Relaxed structures from a DFT study of these cases:
- Zn in place of one Ti atom 1.3 Å below the Al-terminated γ-TiAl(110) surface; indices of the four-atom cell
- Zn in place of one Ti atom 4.2 Å below the Al-terminated γ-TiAl(110) surface; indices of the four-atom cell

They can include metastable forms, forms that only their symmetry keeps from distorting, and reference structures, such as a clean host or a free molecule. Many lattices were held, and may come from another functional. Learned potentials proposed many of the starting structures, and made any amorphous part.

A slab (30 Al, 23 Ti and 1 Zn atoms), relaxed in rev-vdW-DF2 with the first 18 atoms held:
54
Lattice="8.5959 0 0 -2.7507 7.9604 0 0 0 24.7" pbc="T T F"
Al 4.298 0 5.5
Al -0.459 1.327 5.5
Al 3.381 2.654 5.5
Al -1.375 3.98 5.5
Al 2.464 5.307 5.5
Al -2.292 6.634 5.5
Ti 1.92 0.663 6.904
Ti 5.759 1.99 6.904
Ti 1.003 3.317 6.904
Ti 4.842 4.644 6.904
Ti 0.086 5.97 6.904
Ti 3.925 7.297 6.904
Al 4.298 0 8.307
Al -0.459 1.327 8.307
Al 3.381 2.654 8.307
Al -1.375 3.98 8.307
Al 2.464 5.307 8.307
Al -2.292 6.634 8.307
Ti 1.922 0.662 9.716
Ti 5.769 1.991 9.738
Ti 1.003 3.316 9.75
Ti 4.833 4.642 9.738
Ti 0.084 5.971 9.716
Ti 3.925 7.297 9.719
Al 4.296 0.006 11.111
Al -0.45 1.334 11.118
Al 3.377 2.649 11.125
Al -1.37 3.984 11.125
Al 2.456 5.298 11.118
Al -2.29 6.627 11.111
Ti 1.905 0.658 12.482
Ti 5.805 2 12.517
Ti 4.798 4.631 12.517
Ti 0.102 5.973 12.482
Ti 3.926 7.296 12.469
Ti 1.003 3.315 12.607
Al 8.134 1.322 13.932
Al 3.375 2.655 13.929
Al -1.368 3.977 13.93
Al 2.468 5.309 13.934
Al -2.277 6.64 13.894
Al 1.533 7.952 13.894
Ti 1.912 0.709 15.305
Ti 5.646 1.964 15.327
Ti 4.957 4.668 15.328
Ti 0.095 5.922 15.306
Ti 3.926 7.296 15.291
Zn 1.003 3.316 15.739
Al 8.05 1.319 16.648
Al 2.553 5.312 16.65
Al -2.245 6.672 16.634
Al 1.501 7.921 16.634
Al 3.436 2.724 16.67
Al 7.167 3.908 16.671

A slab (30 Al, 23 Ti and 1 Zn atoms), relaxed in rev-vdW-DF2 with the first 18 atoms held:
54
Lattice="8.5959 0 0 -2.7507 7.9604 0 0 0 24.7" pbc="T T F"
Al 4.298 0 5.5
Al -0.459 1.327 5.5
Al 3.381 2.654 5.5
Al -1.375 3.98 5.5
Al 2.464 5.307 5.5
Al -2.292 6.634 5.5
Ti 1.92 0.663 6.904
Ti 5.759 1.99 6.904
Ti 1.003 3.317 6.904
Ti 4.842 4.644 6.904
Ti 0.086 5.97 6.904
Ti 3.925 7.297 6.904
Al 4.298 0 8.307
Al -0.459 1.327 8.307
Al 3.381 2.654 8.307
Al -1.375 3.98 8.307
Al 2.464 5.307 8.307
Al -2.292 6.634 8.307
Ti 1.958 0.671 9.737
Ti 0.964 3.309 9.737
Ti 4.856 4.651 9.714
Ti 0.086 5.97 9.712
Ti 3.911 7.29 9.714
Ti 5.759 1.99 9.788
Al -0.456 1.337 11.11
Al 3.378 2.644 11.11
Al -1.365 3.988 11.123
Al 2.477 5.318 11.112
Al 6.291 6.623 11.111
Al 1.536 7.954 11.123
Ti 1.823 0.642 12.5
Zn 5.759 1.99 12.519
Ti 1.099 3.34 12.5
Ti 4.841 4.579 12.502
Ti 0.086 5.971 12.51
Ti 3.926 7.363 12.502
Al -0.448 1.339 13.922
Al 3.37 2.643 13.922
Al -1.365 3.995 13.914
Al 2.472 5.32 13.932
Al 6.294 6.622 13.931
Al 1.535 7.947 13.914
Ti 1.961 0.668 15.336
Ti 5.759 1.99 15.272
Ti 0.961 3.314 15.337
Ti 4.845 4.66 15.357
Ti 0.085 5.971 15.386
Ti 3.922 7.282 15.356
Al 4.315 0.015 16.65
Al 8.122 1.32 16.639
Al 3.396 2.662 16.64
Al 7.203 3.966 16.651
Al 2.46 5.296 16.665
Al -2.29 6.647 16.664
